Relaxed structures: Im-3m Na(110) on P-62m Pd2Ge(10-10)

11 cells of Na(110) on 6 of Pd2Ge(10-10), with [1-12] along [0001]; the film is strained by +2.0% and +0.4% in the plane and −0.9% along its normal. The learned potential PET-MAD placed the film on the substrate, for up to three pairs of terminations. DFT then relaxed up to 6 Å on each side of the interface, with the rest of the substrate held and the rest of the film rigid, and the same atoms of each slab alone.

The interface (Ge36Na44Pd72), relaxed in r2SCAN+rVV10:
152
Lattice="-10.4539 0 0 -3.4846 -13.3364 0 0 0 34.56" pbc="T T F"
Pd -10.458 -11.614 6.821
Pd -6.974 -11.614 6.821
Pd -3.489 -11.614 6.821
Pd -10.458 -4.945 6.821
Pd -6.974 -4.945 6.821
Pd -3.489 -4.945 6.821
Ge -12.199 -6.695 7.013
Ge -8.714 -6.695 7.013
Ge -5.229 -6.695 7.013
Ge -8.714 -0.026 7.013
Ge -5.23 -0.026 7.013
Ge -1.745 -0.026 7.013
Pd -12.199 -9.16 7.272
Pd -8.715 -9.16 7.272
Pd -5.23 -9.16 7.272
Pd -8.715 -2.492 7.272
Pd -5.23 -2.492 7.272
Pd -1.746 -2.492 7.272
Ge -10.457 -9.972 8.81
Ge -6.972 -9.972 8.81
Ge -3.487 -9.972 8.81
Pd -10.456 -7.398 8.835
Pd -6.971 -7.398 8.835
Pd -3.487 -7.398 8.835
Ge -10.457 -3.304 8.81
Ge -6.972 -3.304 8.81
Ge -3.487 -3.304 8.81
Pd -10.456 -0.73 8.835
Pd -6.971 -0.73 8.835
Pd -3.487 -0.73 8.835
Pd -12.2 -11.747 8.983
Pd -8.715 -11.747 8.983
Pd -5.23 -11.747 8.983
Pd -8.715 -5.079 8.983
Pd -5.23 -5.079 8.983
Pd -1.746 -5.079 8.983
Pd -12.199 -9.108 10.401
Pd -8.714 -9.108 10.401
Pd -5.23 -9.108 10.401
Pd -8.714 -2.439 10.401
Pd -5.23 -2.439 10.401
Pd -1.745 -2.439 10.401
Ge -12.194 -6.681 10.816
Ge -8.709 -6.681 10.816
Ge -5.225 -6.681 10.816
Ge -8.709 -0.013 10.816
Ge -5.225 -0.013 10.816
Ge -1.74 -0.013 10.816
Pd -10.454 -11.268 11.186
Pd -6.97 -11.268 11.186
Pd -3.485 -11.268 11.186
Pd -10.454 -4.6 11.186
Pd -6.97 -4.6 11.186
Pd -3.485 -4.6 11.186
Pd -10.435 -7.896 12.292
Pd -6.982 -7.903 12.295
Pd -3.491 -7.916 12.303
Pd -10.453 -1.253 12.315
Pd -6.971 -1.254 12.312
Pd -3.484 -1.222 12.284
Ge -12.194 -10.03 12.686
Ge -8.712 -10.003 12.697
Ge -5.231 -10.016 12.692
Ge -5.236 -3.354 12.689
Ge -8.711 -3.345 12.705
Ge -1.735 -3.346 12.692
Pd -12.202 -12.447 13.138
Pd -8.722 -12.434 13.122
Pd -5.216 -12.434 13.134
Pd -5.262 -5.774 13.13
Pd -1.725 -5.772 13.117
Pd -8.697 -5.751 13.155
Pd -12.163 -8.434 14.492
Pd -8.707 -8.402 14.523
Pd -5.27 -8.422 14.511
Pd -8.711 -1.765 14.54
Pd -5.194 -1.768 14.507
Pd -1.779 -1.755 14.513
Ge -3.481 -6.687 14.641
Pd -3.487 -4.078 14.615
Ge -6.978 -13.281 14.693
Ge -3.488 -13.325 14.714
Pd -10.441 -10.732 14.662
Pd -6.987 -10.724 14.663
Pd -3.486 -10.723 14.688
Ge -10.456 -6.622 14.715
Pd -10.478 -4.046 14.715
Ge -6.958 -0.001 14.693
Ge -6.968 -6.601 14.775
Pd -6.941 -4.056 14.762
Pd -12.176 -12.544 16.293
Pd -8.742 -12.509 16.29
Pd -5.22 -12.513 16.289
Pd -5.125 -5.867 16.294
Pd -8.758 -5.842 16.341
Pd -1.794 -5.842 16.258
Ge -12.156 -10.054 16.496
Ge -8.713 -10.011 16.525
Ge -5.283 -10.028 16.515
Ge -8.715 -3.353 16.54
Ge -1.883 -3.372 16.54
Ge -5.088 -3.389 16.555
Pd -10.468 -8.253 16.722
Pd -3.475 -8.343 16.655
Pd -6.985 -8.229 16.743
Pd -10.519 -1.655 16.706
Pd -6.9 -1.661 16.702
Pd -3.499 -1.494 16.737
Na -6.988 -11.549 18.505
Na -10.44 -11.39 18.549
Na -3.478 -11.341 18.479
Na -6.884 -4.804 18.483
Na -10.529 -4.598 18.534
Na -5.186 -7.79 18.92
Na -12.291 -7.485 18.854
Na -8.714 -1.106 18.895
Na -8.761 -7.82 18.989
Na -5.255 -1.289 19.01
Na -1.741 -1.163 18.972
Na -3.518 -4.393 21.049
Na -10.543 -12.884 21.943
Na -3.623 -11.801 21.918
Na -7.064 -10.3 21.866
Na -10.621 -9.335 21.851
Na -7.032 -3.144 21.891
Na -6.994 -6.685 21.975
Na -10.508 -5.738 21.953
Na -10.523 -2.125 21.986
Na -3.553 -8.091 22.06
Na -3.553 -0.63 22.058
Na -5.313 -12.883 24.799
Na -8.797 -11.67 24.799
Na -12.282 -10.458 24.799
Na -5.313 -9.245 24.799
Na -8.797 -8.033 24.799
Na -1.828 -6.821 24.799
Na -5.313 -5.608 24.799
Na -8.797 -4.396 24.799
Na -1.828 -3.183 24.799
Na -5.313 -1.971 24.799
Na -8.797 -0.759 24.799
Na -10.539 -12.879 27.728
Na -3.57 -11.666 27.728
Na -7.055 -10.454 27.728
Na -10.54 -9.241 27.728
Na -3.57 -8.029 27.728
Na -7.055 -6.817 27.728
Na -10.54 -5.604 27.728
Na -3.57 -4.392 27.728
Na -7.055 -3.179 27.728
Na -10.54 -1.967 27.728
Na -3.57 -0.755 27.728

The strained slab of Im-3m Na(110) alone (Na44), relaxed in r2SCAN+rVV10:
44
Lattice="-10.4539 0 0 -3.4846 -13.3364 0 0 0 22.4" pbc="T T F"
Na -12.276 -10.46 6.848
Na -8.768 -8.045 6.827
Na -5.307 -12.905 6.901
Na -8.788 -11.654 6.875
Na -5.301 -9.302 6.866
Na -1.796 -6.817 6.859
Na -5.287 -5.625 6.879
Na -8.771 -4.373 6.867
Na -1.796 -3.206 6.877
Na -5.28 -1.99 6.853
Na -8.771 -0.777 6.865
Na -10.497 -12.903 9.726
Na -3.537 -11.681 9.724
Na -7.045 -10.463 9.729
Na -10.539 -9.233 9.713
Na -3.58 -8.018 9.722
Na -7.086 -6.848 9.743
Na -10.547 -5.589 9.717
Na -3.55 -4.4 9.732
Na -7.026 -3.194 9.731
Na -10.503 -1.969 9.74
Na -3.553 -0.765 9.712
Na -5.312 -12.872 12.644
Na -8.796 -11.659 12.644
Na -12.281 -10.447 12.644
Na -5.312 -9.235 12.644
Na -8.796 -8.022 12.644
Na -1.827 -6.81 12.644
Na -5.312 -5.597 12.644
Na -8.796 -4.385 12.644
Na -1.827 -3.172 12.644
Na -5.312 -1.96 12.644
Na -8.796 -0.748 12.644
Na -10.539 -12.868 15.573
Na -3.569 -11.655 15.573
Na -7.054 -10.443 15.573
Na -10.539 -9.23 15.573
Na -3.569 -8.018 15.573
Na -7.054 -6.806 15.573
Na -10.539 -5.593 15.573
Na -3.569 -4.381 15.573
Na -7.054 -3.168 15.573
Na -10.539 -1.956 15.573
Na -3.569 -0.744 15.573

The interface (Ge36Na44Pd72), relaxed in r2SCAN+rVV10:
152
Lattice="-10.4539 0 0 -3.4846 -13.3364 0 0 0 34.56" pbc="T T F"
Ge -10.454 -13.207 6.915
Ge -6.969 -13.207 6.915
Ge -3.484 -13.207 6.915
Ge -10.454 -6.539 6.915
Ge -6.969 -6.539 6.915
Ge -3.484 -6.539 6.915
Pd -12.197 -8.29 7.008
Pd -8.712 -8.29 7.008
Pd -5.228 -8.29 7.008
Pd -8.712 -1.621 7.008
Pd -5.228 -1.621 7.008
Pd -1.743 -1.621 7.008
Pd -10.454 -10.611 7.26
Pd -6.969 -10.611 7.26
Pd -3.484 -10.611 7.26
Pd -10.454 -3.943 7.26
Pd -6.969 -3.943 7.26
Pd -3.484 -3.943 7.26
Pd -12.197 -12.436 8.485
Pd -8.713 -12.436 8.485
Pd -5.228 -12.436 8.485
Pd -8.713 -5.768 8.485
Pd -5.228 -5.768 8.485
Pd -1.743 -5.768 8.485
Ge -12.197 -9.943 8.871
Ge -8.712 -9.943 8.871
Ge -5.227 -9.943 8.871
Ge -8.712 -3.275 8.871
Ge -5.227 -3.275 8.871
Ge -1.743 -3.275 8.871
Pd -10.455 -7.904 9.265
Pd -6.97 -7.904 9.265
Pd -3.485 -7.904 9.265
Pd -10.455 -1.236 9.265
Pd -6.97 -1.236 9.265
Pd -3.485 -1.236 9.265
Pd -10.455 -11.343 10.475
Pd -6.97 -11.343 10.475
Pd -3.485 -11.343 10.475
Pd -10.455 -4.675 10.475
Pd -6.97 -4.675 10.475
Pd -3.485 -4.675 10.475
Ge -12.197 -13.332 10.8
Ge -8.712 -13.332 10.8
Ge -5.228 -13.332 10.8
Ge -8.712 -6.663 10.8
Ge -5.228 -6.663 10.8
Ge -1.743 -6.663 10.8
Pd -12.197 -9.12 11.179
Pd -8.712 -9.12 11.179
Pd -5.228 -9.12 11.179
Pd -8.712 -2.452 11.179
Pd -5.228 -2.452 11.179
Pd -1.743 -2.452 11.179
Pd -12.189 -11.786 12.705
Ge -10.447 -9.982 12.729
Ge -6.968 -10.03 12.714
Ge -3.492 -10.001 12.71
Pd -10.406 -7.38 12.713
Pd -6.973 -7.374 12.69
Pd -3.519 -7.37 12.678
Pd -1.732 -5.157 12.723
Ge -6.965 -3.358 12.724
Ge -3.475 -3.351 12.687
Ge -10.471 -3.349 12.701
Pd -10.452 -0.696 12.686
Pd -6.961 -0.708 12.717
Pd -3.499 -0.692 12.665
Pd -8.72 -11.783 12.753
Pd -5.233 -11.793 12.758
Pd -8.705 -5.12 12.755
Pd -5.244 -5.127 12.755
Pd -5.27 -9.121 14.245
Pd -12.216 -9.024 14.178
Pd -8.719 -2.475 14.184
Pd -5.215 -2.456 14.213
Pd -1.758 -2.368 14.19
Pd -8.633 -9.14 14.28
Ge -5.228 -0.03 14.648
Ge -12.221 -13.323 14.659
Ge -5.197 -13.318 14.697
Ge -8.746 -6.68 14.664
Ge -5.085 -6.66 14.689
Ge -1.733 -6.63 14.738
Pd -3.403 -4.542 14.928
Pd -10.545 -11.205 14.958
Pd -3.401 -11.192 14.957
Pd -10.539 -4.546 14.985
Pd -6.977 -11.402 15.1
Pd -6.963 -4.681 15.108
Pd -6.902 -7.693 16.096
Pd -7.044 -1.451 16.116
Pd -10.465 -8.103 16.165
Pd -10.396 -1.427 16.189
Pd -3.501 -1.25 16.247
Pd -3.482 -8.122 16.267
Ge -12.181 -10.001 16.535
Ge -8.729 -3.373 16.549
Ge -5.223 -3.27 16.54
Ge -1.76 -3.251 16.518
Ge -8.764 -10.082 16.573
Ge -5.299 -9.979 16.556
Pd -12.216 -12.47 16.948
Pd -9.104 -12.534 16.875
Pd -4.859 -12.412 16.904
Pd -9.031 -5.82 16.922
Pd -4.858 -5.69 16.917
Pd -1.819 -5.712 16.982
Na -6.996 -12.478 18.694
Na -6.956 -4.978 18.659
Na -7.106 -8.586 18.763
Na -6.928 -1.238 18.834
Na -10.487 -11.052 18.942
Na -3.503 -10.62 18.86
Na -10.651 -7.572 18.865
Na -10.502 -4.201 18.882
Na -3.49 -3.423 18.891
Na -10.54 -0.753 18.915
Na -3.57 -7.09 19.009
Na -8.71 -6.544 21.748
Na -12.199 -12.675 21.788
Na -5.257 -11.535 21.841
Na -1.791 -5.463 21.816
Na -5.189 -0.534 21.85
Na -8.678 -10.198 21.887
Na -12.222 -9.078 21.919
Na -5.276 -4.258 21.886
Na -8.698 -2.941 21.852
Na -1.775 -1.832 21.911
Na -5.29 -7.903 21.963
Na -6.983 -12.702 24.723
Na -10.467 -11.49 24.723
Na -3.498 -10.278 24.723
Na -6.983 -9.065 24.723
Na -10.467 -7.853 24.723
Na -3.498 -6.641 24.723
Na -6.983 -5.428 24.723
Na -10.467 -4.216 24.723
Na -3.498 -3.003 24.723
Na -6.983 -1.791 24.723
Na -10.467 -0.579 24.723
Na -12.21 -12.698 27.652
Na -5.24 -11.486 27.652
Na -8.725 -10.274 27.652
Na -12.21 -9.061 27.652
Na -5.24 -7.849 27.652
Na -8.725 -6.636 27.652
Na -1.756 -5.424 27.652
Na -5.24 -4.212 27.652
Na -8.725 -2.999 27.652
Na -1.756 -1.787 27.652
Na -5.24 -0.575 27.652
